Relaxed structures from a DFT study of the 180° domain wall on (11-20) in wurtzite SiC

They can include metastable forms and reference structures, such as a clean host or a free molecule. Learned potentials proposed many of the starting structures, and made any amorphous part.

The unit cell (SiC), relaxed in r2SCAN+rVV10:
{"group": "P6_3mc", "cell": {"a": 3.195, "c": 5.013}, "sites": [["C", "2b", "1/3", "2/3", 0.4398], ["Si", "2b", "1/3", "2/3", 0.0602]]}

The unit cell (SiC), relaxed in LDA:
{"group": "P6_3mc", "cell": {"a": 3.178, "c": 4.977}, "sites": [["C", "2b", "1/3", "2/3", 0.4402], ["Si", "2b", "1/3", "2/3", 0.0598]]}

The unit cell (SiC), relaxed in HSE06:
{"group": "P6_3mc", "cell": {"a": 3.194, "c": 5.0}, "sites": [["C", "2b", "1/3", "2/3", 0.4401], ["Si", "2b", "1/3", "2/3", 0.0599]]}

The unit cell (SiC), relaxed in r2SCAN:
{"group": "P6_3mc", "cell": {"a": 3.198, "c": 5.018}, "sites": [["C", "2b", "1/3", "2/3", 0.4397], ["Si", "2b", "1/3", "2/3", 0.0603]]}

The unit cell (SiC), relaxed in PBEsol:
{"group": "P6_3mc", "cell": {"a": 3.199, "c": 5.009}, "sites": [["C", "2b", "1/3", "2/3", 0.4402], ["Si", "2b", "1/3", "2/3", 0.0598]]}
